Relaxed point defects in Hf4N3 (R3m)

Each is one defect in a periodic cell, named by the atoms that it adds and removes. Nearby atoms may have rearranged, and its site needn't be the most stable one. Unless it was free, the lattice is the bulk crystal's, which may come from another functional.

One interstitial He atom (HeHf36N27, net moment 3.8 μB), relaxed in r2SCAN with the lattice free:
64
Lattice="4.7867 -0.928 -10.569 0 -9.2138 -10.5747 0 -1.8559 -21.1379" pbc="T T T"
Hf 4.769 -10.161 -39.662
N 3.184 -11.077 -35.618
Hf 4.776 -10.148 -34.322
N 3.188 -9.234 -33.08
Hf 1.596 -8.32 -31.703
Hf 3.189 -5.545 -31.685
Hf 4.779 -2.792 -31.682
Hf 3.209 -9.233 -29.093
Hf 4.765 -6.473 -29.084
Hf 1.596 -6.443 -29.084
Hf 3.318 -3.774 -29.013
N 1.596 -10.141 -27.823
N 3.189 -7.383 -27.82
Hf 1.596 -8.302 -26.472
Hf 4.779 -8.302 -26.451
Hf 3.187 -5.548 -26.445
N 1.596 -10.145 -25.052
N 0.001 -7.38 -25.045
N 3.191 -7.38 -25.045
N 1.596 -4.618 -25.034
N 4.785 -4.625 -25.033
Hf 3.202 -9.22 -23.753
Hf 1.596 -6.466 -23.73
Hf 3.191 -3.702 -23.733
N 1.596 -8.313 -22.527
N 0.001 -5.543 -22.501
N 3.19 -5.543 -22.501
N 1.596 -2.785 -22.499
Hf 1.596 -10.147 -21.238
Hf 0.005 -7.395 -21.121
Hf 3.186 -7.395 -21.121
Hf 1.596 -4.626 -21.097
Hf 3.199 -1.864 -21.113
Hf 3.213 -5.545 -18.515
Hf 1.596 -2.746 -18.519
Hf 1.596 -8.147 -18.45
Hf 4.66 -2.846 -18.444
N 0.03 -9.233 -17.287
N 3.161 -9.233 -17.287
N 1.596 -6.418 -17.23
N 0.032 -3.709 -17.229
N 3.159 -3.709 -17.229
Hf 3.199 -7.374 -15.882
Hf 1.596 -4.614 -15.886
Hf 0.004 -1.842 -15.879
Hf 3.188 -1.842 -15.879
N 0.008 -9.221 -14.48
N 1.596 -6.455 -14.463
N 3.194 -3.698 -14.464
Hf 1.596 -8.301 -13.167
Hf 0.001 -5.536 -13.157
Hf 3.191 -5.536 -13.157
Hf 1.596 -2.79 -13.178
N 0.006 -1.853 -11.957
N 3.186 -1.853 -11.957
N 0.004 -7.378 -11.942
N 1.596 -4.62 -11.933
Hf 0.002 -3.689 -10.547
He 1.596 -0.925 -8.676
N 0.003 -5.528 -6.682
N 1.596 -2.729 -6.711
Hf 0.005 -3.692 -5.307
Hf 1.596 -0.923 -5.321
Hf 0.001 -1.847 -2.595

One interstitial Be atom (BeHf52N39, net moment 6 μB), relaxed in r2SCAN with the lattice free:
92
Lattice="11.1639 2.7623 0 -7.9742 8.287 0 25.5174 -7.3662 10.599" pbc="T T T"
Hf -1.595 2.764 0.013
Hf 1.601 2.767 0.006
Hf 4.785 2.76 0.005
Hf 7.96 2.77 0.006
Hf -3.185 5.52 0.013
Hf -0.003 5.519 0.013
Hf 3.189 5.504 0.006
Hf 6.384 5.513 0.006
Hf -4.767 8.292 0.006
Hf -1.603 8.286 0.006
Be 3.191 9.205 1.322
Hf 7.949 -0.936 2.628
Hf 3.197 1.848 2.607
Hf 6.369 1.84 2.607
Hf 15.951 1.84 2.61
Hf 1.596 4.599 2.61
Hf 4.79 4.591 2.607
Hf 7.973 4.602 2.61
Hf 11.167 4.631 2.628
Hf 6.405 7.347 2.628
Hf 9.57 7.364 2.617
Hf 9.508 1.874 2.742
Hf 12.821 1.875 2.742
Hf 3.191 7.293 2.742
N 9.541 -1.854 3.905
N 12.788 -1.855 3.902
N 7.952 0.899 3.902
N 14.377 0.898 3.905
N 17.547 0.919 3.889
N 6.377 3.682 3.889
N 9.576 3.71 3.905
N 12.755 3.711 3.902
N 15.952 3.683 3.889
N 7.973 6.445 3.889
N 11.164 6.44 3.889
N 14.355 6.44 3.889
N 11.165 0.918 3.958
Hf 15.953 -0.001 5.249
Hf 19.138 -0.007 5.249
Hf 9.566 5.525 5.249
Hf 15.949 5.522 5.247
Hf 14.357 -2.768 5.251
Hf 9.568 -0.003 5.274
Hf 12.761 -0.004 5.274
Hf 22.328 -0.015 5.262
Hf 7.965 2.766 5.262
Hf 11.165 2.762 5.274
Hf 14.365 2.766 5.262
Hf 17.541 2.759 5.251
Hf 12.761 5.526 5.251
N 15.944 -1.845 6.672
N 19.142 -1.848 6.672
N 22.329 -1.849 6.671
N 25.514 -1.842 6.671
N 11.165 0.918 6.698
N 14.351 0.92 6.68
N 17.546 0.923 6.672
N 20.737 0.92 6.68
N 23.921 0.919 6.678
N 9.57 3.676 6.68
N 12.76 3.678 6.678
N 15.954 3.684 6.671
N 19.141 3.683 6.678
Hf 19.139 -3.691 7.972
Hf 22.332 -3.688 7.98
Hf 25.519 -3.682 7.98
Hf 17.544 -0.923 7.955
Hf 20.74 -0.918 7.973
Hf 23.92 -0.925 7.98
Hf 27.115 -0.931 7.973
Hf 12.757 1.841 7.994
Hf 15.942 1.842 7.973
Hf 19.143 1.842 7.972
Hf 22.332 1.841 7.994
Hf 25.514 1.841 7.972
Hf 20.734 4.598 7.994
N 22.333 -5.526 9.208
N 25.518 -5.509 9.193
N 20.749 -2.774 9.193
N 23.923 -2.765 9.207
N 27.11 -2.762 9.208
N 30.3 -2.762 9.21
N 19.146 0.001 9.198
N 22.328 -0.007 9.208
N 25.503 -0.012 9.193
N 28.708 -0.01 9.198
N 20.733 2.756 9.21
N 23.927 2.76 9.21
N 27.106 2.764 9.198
Hf 27.082 0.901 10.534
Hf 30.333 0.9 10.534
Hf 17.545 0.953 10.534

One interstitial B atom (BHf52N39, net moment 5.3 μB), relaxed in r2SCAN with the lattice free:
92
Lattice="11.1553 2.7602 0 -7.9681 8.2807 0 25.4979 -7.3606 10.5886" pbc="T T T"
Hf -1.591 2.76 0.002
Hf -3.186 5.518 0.002
Hf 0 5.521 0.002
B 3.189 9.2 1.263
Hf 7.937 -0.936 2.629
Hf 3.187 1.843 2.594
Hf 6.373 1.836 2.594
Hf 15.928 1.839 2.594
Hf 1.6 4.608 2.594
Hf 4.786 4.599 2.594
Hf 7.974 4.591 2.594
Hf 11.16 4.635 2.629
Hf 6.405 7.339 2.629
Hf 9.563 7.36 2.603
Hf 9.551 1.846 2.679
Hf 12.762 1.846 2.679
Hf 3.189 7.346 2.679
N 9.549 -1.846 3.883
N 12.765 -1.847 3.881
N 7.957 0.91 3.881
N 14.355 0.909 3.883
N 17.531 0.922 3.871
N 3.19 3.679 3.868
N 6.375 3.678 3.868
N 9.566 3.694 3.883
N 12.748 3.695 3.881
N 15.937 3.681 3.868
N 7.967 6.438 3.871
N 11.159 6.438 3.871
N 11.157 0.919 3.986
Hf 14.347 -2.767 5.233
Hf 15.943 0 5.232
Hf 19.123 -0.006 5.232
Hf 22.313 -0.005 5.236
Hf 7.966 2.76 5.236
Hf 14.346 2.762 5.236
Hf 17.525 2.76 5.233
Hf 9.56 5.524 5.232
Hf 12.754 5.525 5.233
Hf 15.937 5.52 5.23
Hf 9.561 -0.002 5.257
Hf 12.752 -0.003 5.257
Hf 11.157 2.762 5.257
N 15.929 -1.843 6.652
N 19.131 -1.847 6.652
N 22.312 -1.845 6.653
N 25.496 -1.839 6.653
N 11.157 0.919 6.684
N 14.342 0.921 6.662
N 17.533 0.927 6.652
N 20.721 0.92 6.662
N 23.904 0.92 6.659
N 9.563 3.677 6.662
N 12.75 3.677 6.659
N 15.941 3.681 6.653
N 19.126 3.68 6.659
Hf 17.531 -0.921 7.922
Hf 19.129 -3.687 7.953
Hf 22.316 -3.685 7.962
Hf 25.5 -3.676 7.962
Hf 20.729 -0.919 7.952
Hf 23.901 -0.923 7.962
Hf 27.089 -0.932 7.952
Hf 12.747 1.842 7.977
Hf 15.93 1.848 7.952
Hf 19.127 1.845 7.953
Hf 22.316 1.84 7.977
Hf 25.493 1.838 7.953
Hf 20.718 4.596 7.977
N 22.318 -5.519 9.19
N 25.499 -5.511 9.181
N 20.727 -2.766 9.181
N 23.906 -2.761 9.192
N 27.088 -2.757 9.19
N 30.279 -2.756 9.191
N 19.124 -0.002 9.182
N 22.311 -0.008 9.19
N 25.491 -0.006 9.181
N 28.686 0 9.182
N 20.714 2.755 9.191
N 23.911 2.758 9.191
N 27.094 2.759 9.182
Hf 17.531 0.917 10.532
Hf 27.095 0.92 10.532
Hf 30.278 0.92 10.532
Hf 27.095 -4.598 10.585
Hf 30.28 -4.601 10.578
Hf 33.441 -4.584 10.576
Hf 28.685 -1.873 10.576
Hf 31.875 -1.845 10.585
Hf 20.747 0.933 10.576
Hf 23.902 0.92 10.585

One interstitial F atom (FHf52N39, net moment 6.8 μB), relaxed in r2SCAN with the lattice free:
92
Lattice="11.1673 2.7632 0 -7.9766 8.2896 0 25.5252 -7.3685 10.5793" pbc="T T T"
Hf -3.187 5.522 0.006
Hf -4.783 8.291 0.006
Hf 4.785 8.288 0.006
F 7.979 2.762 1.968
Hf 7.984 -0.905 2.602
Hf 3.159 1.841 2.598
Hf 12.784 1.839 2.612
Hf 15.944 1.824 2.612
Hf 1.597 4.604 2.593
Hf 4.801 4.591 2.602
Hf 11.151 4.6 2.602
Hf 3.209 7.338 2.598
Hf 6.375 7.385 2.612
Hf 9.591 7.396 2.598
Hf 6.243 1.762 2.651
Hf 9.712 1.759 2.651
Hf 7.981 4.765 2.651
N 9.581 -1.85 3.87
N 12.769 -1.847 3.877
N 7.98 0.938 3.856
N 11.216 0.887 3.893
N 14.36 0.92 3.887
N 17.551 0.925 3.877
N 6.399 3.673 3.856
N 9.557 3.675 3.856
N 12.759 3.681 3.877
N 15.904 3.659 3.893
N 14.351 6.443 3.87
N 7.983 6.502 3.893
N 11.171 6.456 3.87
Hf 14.349 -2.767 5.241
Hf 9.571 -0.014 5.242
Hf 12.764 -0.002 5.235
Hf 15.956 -0.002 5.235
Hf 19.149 0.005 5.228
Hf 22.341 -0.007 5.228
Hf 7.979 2.762 5.231
Hf 11.172 2.772 5.241
Hf 14.36 2.763 5.235
Hf 17.558 2.754 5.241
Hf 9.586 5.529 5.242
Hf 12.757 5.525 5.228
Hf 15.946 5.533 5.242
N 15.96 -1.844 6.654
N 19.145 -1.839 6.652
N 22.333 -1.846 6.652
N 25.525 -1.844 6.65
N 11.166 0.915 6.654
N 14.36 0.92 6.656
N 17.558 0.92 6.651
N 20.745 0.918 6.652
N 23.929 0.913 6.651
N 9.574 3.685 6.65
N 12.76 3.689 6.651
N 15.953 3.687 6.654
N 19.148 3.681 6.65
Hf 25.53 -3.684 7.945
Hf 27.122 -0.925 7.945
Hf 12.751 1.846 7.938
Hf 15.966 1.85 7.938
Hf 25.529 1.827 7.938
Hf 20.739 4.606 7.945
Hf 19.143 -3.681 7.961
Hf 22.334 -3.687 7.961
Hf 17.55 -0.919 7.961
Hf 20.741 -0.922 7.963
Hf 23.929 -0.927 7.961
Hf 19.151 1.841 7.961
Hf 22.339 1.839 7.961
N 22.335 -5.54 9.162
N 25.53 -5.524 9.179
N 20.739 -2.761 9.19
N 23.934 -2.766 9.18
N 27.122 -2.765 9.174
N 30.308 -2.764 9.179
N 19.15 -0.001 9.19
N 22.335 -0.005 9.19
N 25.529 -0.006 9.179
N 28.715 -0.003 9.18
N 20.741 2.764 9.18
N 23.944 2.767 9.162
N 27.112 2.769 9.162
Hf 33.504 -4.607 10.48
Hf 23.937 -4.599 10.565
Hf 27.123 -4.601 10.566
Hf 30.304 -4.606 10.565
Hf 25.532 -1.847 10.566
Hf 28.712 -1.846 10.566
Hf 31.903 -1.838 10.569
Hf 17.558 0.921 10.569
Hf 23.929 0.912 10.569
Hf 27.126 0.911 10.565

One interstitial O atom (Hf52N39O, net moment 3.8 μB), relaxed in r2SCAN with the lattice free:
92
Lattice="11.1445 2.7576 0 -7.9604 8.2727 0 25.4732 -7.3535 10.5592" pbc="T T T"
O 9.554 3.665 1.216
Hf 7.973 -0.931 2.601
Hf 3.18 1.835 2.601
Hf 6.375 1.83 2.601
Hf 9.555 1.84 2.587
Hf 12.732 1.829 2.601
Hf 15.923 1.826 2.598
Hf 1.598 4.576 2.602
Hf 4.783 4.592 2.602
Hf 7.974 4.576 2.587
Hf 11.134 4.577 2.587
Hf 3.177 7.342 2.602
Hf 6.365 7.332 2.601
Hf 9.555 7.335 2.601
N 14.327 0.909 3.849
N 17.515 0.903 3.849
N 15.926 3.667 3.849
N 9.553 -1.852 3.86
N 7.975 0.909 3.861
N 11.133 0.91 3.863
N 6.379 3.675 3.863
N 9.554 3.665 3.907
N 12.73 3.675 3.861
N 4.777 6.424 3.86
N 7.957 6.41 3.861
N 11.15 6.409 3.863
N 14.332 6.422 3.86
Hf 14.331 -2.773 5.222
Hf 9.557 -0.01 5.222
Hf 12.739 -0.009 5.217
Hf 15.926 -0.012 5.213
Hf 19.104 -0.013 5.217
Hf 22.291 -0.012 5.223
Hf 7.962 2.744 5.231
Hf 11.148 2.746 5.231
Hf 14.328 2.742 5.213
Hf 17.513 2.749 5.213
Hf 9.553 5.504 5.231
Hf 12.735 5.504 5.222
Hf 15.924 5.501 5.217
N 15.922 -1.851 6.64
N 19.106 -1.852 6.638
N 22.289 -1.852 6.637
N 25.477 -1.851 6.638
N 11.145 0.909 6.638
N 14.324 0.906 6.632
N 17.519 0.902 6.632
N 20.698 0.909 6.637
N 23.885 0.907 6.637
N 9.554 3.665 6.64
N 12.739 3.666 6.64
N 15.925 3.671 6.632
N 19.107 3.664 6.64
Hf 22.284 -3.681 7.928
Hf 25.48 -3.68 7.935
Hf 17.519 -0.94 7.935
Hf 20.697 -0.931 7.944
Hf 23.883 -0.933 7.944
Hf 12.728 1.827 7.935
Hf 15.923 1.826 7.897
Hf 19.117 1.828 7.928
Hf 22.292 1.828 7.944
Hf 25.471 1.816 7.928
Hf 19.106 -3.689 7.952
Hf 27.068 -0.932 7.952
Hf 20.699 4.585 7.952
N 22.313 -5.538 9.166
N 25.455 -5.541 9.166
N 20.702 -2.767 9.17
N 23.881 -2.776 9.166
N 27.064 -2.768 9.173
N 30.251 -2.774 9.173
N 19.102 -0.008 9.166
N 22.291 -0.012 9.173
N 25.471 -0.011 9.17
N 28.663 -0.01 9.173
N 20.7 2.741 9.17
N 23.889 2.747 9.166
N 27.065 2.77 9.166
Hf 23.882 -4.588 10.534
Hf 33.418 -4.618 10.534
Hf 22.296 -1.858 10.549
Hf 17.532 0.898 10.534
Hf 20.69 0.907 10.549
Hf 23.887 0.915 10.549
Hf 27.079 -4.601 10.556
Hf 30.258 -4.607 10.555
Hf 25.472 -1.857 10.555
Hf 28.659 -1.851 10.554
Hf 31.831 -1.843 10.556
Hf 27.067 0.893 10.556
Hf 30.247 0.913 10.555

One interstitial Cl atom (ClHf52N39, net moment 1.6 μB), relaxed in r2SCAN with the lattice free:
92
Lattice="11.1713 2.7642 0 -7.9795 8.2925 0 25.5343 -7.3711 10.6136" pbc="T T T"
Cl 3.177 9.221 1.282
Hf 7.94 -0.93 2.601
Hf 3.186 1.854 2.611
Hf 6.36 1.855 2.611
Hf 15.945 1.858 2.602
Hf 1.587 4.608 2.602
Hf 4.772 4.603 2.611
Hf 7.957 4.611 2.602
Hf 11.155 4.642 2.601
Hf 6.394 7.365 2.601
Hf 9.56 7.378 2.581
Hf 9.49 1.889 2.745
Hf 12.822 1.891 2.745
Hf 3.178 7.297 2.745
N 9.546 -1.853 3.899
N 12.763 -1.85 3.901
N 7.946 0.925 3.901
N 14.37 0.925 3.899
N 17.55 0.929 3.863
N 6.363 3.698 3.881
N 9.552 3.713 3.899
N 12.759 3.709 3.901
N 15.952 3.694 3.881
N 11.152 6.447 3.863
N 14.345 6.449 3.881
N 7.958 6.465 3.863
N 11.156 0.928 4.004
Hf 14.35 -2.756 5.239
Hf 15.948 0.005 5.229
Hf 19.132 0.004 5.229
Hf 17.54 2.768 5.239
Hf 9.56 5.539 5.229
Hf 12.75 5.536 5.239
Hf 15.944 5.535 5.241
Hf 9.558 0.005 5.276
Hf 12.755 0.006 5.276
Hf 22.328 -0.008 5.263
Hf 7.952 2.778 5.263
Hf 11.155 2.774 5.276
Hf 14.36 2.778 5.263
N 15.934 -1.836 6.659
N 19.141 -1.845 6.659
N 22.327 -1.841 6.662
N 25.515 -1.833 6.662
N 11.156 0.928 6.693
N 14.344 0.932 6.675
N 17.545 0.937 6.659
N 20.737 0.929 6.675
N 23.916 0.93 6.672
N 9.558 3.687 6.675
N 12.754 3.685 6.672
N 15.949 3.695 6.662
N 19.141 3.698 6.672
Hf 17.54 -0.915 7.908
Hf 20.748 -0.905 7.95
Hf 27.116 -0.934 7.95
Hf 15.927 1.858 7.95
Hf 19.139 -3.698 7.958
Hf 22.327 -3.679 7.974
Hf 25.52 -3.679 7.974
Hf 23.923 -0.914 7.974
Hf 12.747 1.849 8.003
Hf 19.15 1.861 7.958
Hf 22.329 1.854 8.003
Hf 25.502 1.856 7.958
Hf 20.735 4.61 8.003
N 22.333 -5.519 9.202
N 25.518 -5.498 9.175
N 20.752 -2.768 9.175
N 23.923 -2.758 9.196
N 27.11 -2.754 9.202
N 30.31 -2.756 9.214
N 15.96 0 9.182
N 19.121 -0.004 9.182
N 22.327 0.001 9.202
N 25.499 -0.006 9.175
N 28.709 0.024 9.182
N 20.729 2.773 9.214
N 23.923 2.768 9.214
Hf 27.018 0.871 10.482
Hf 30.405 0.872 10.482
Hf 17.539 1.041 10.482
Hf 23.924 -4.601 10.593
Hf 27.119 -4.596 10.599
Hf 30.307 -4.6 10.605
Hf 33.484 -4.597 10.609
Hf 28.716 -1.85 10.609
Hf 22.326 -1.836 10.593
Hf 25.52 -1.835 10.593
Hf 31.904 -1.841 10.599
Hf 20.741 0.939 10.609
Hf 23.918 0.929 10.599
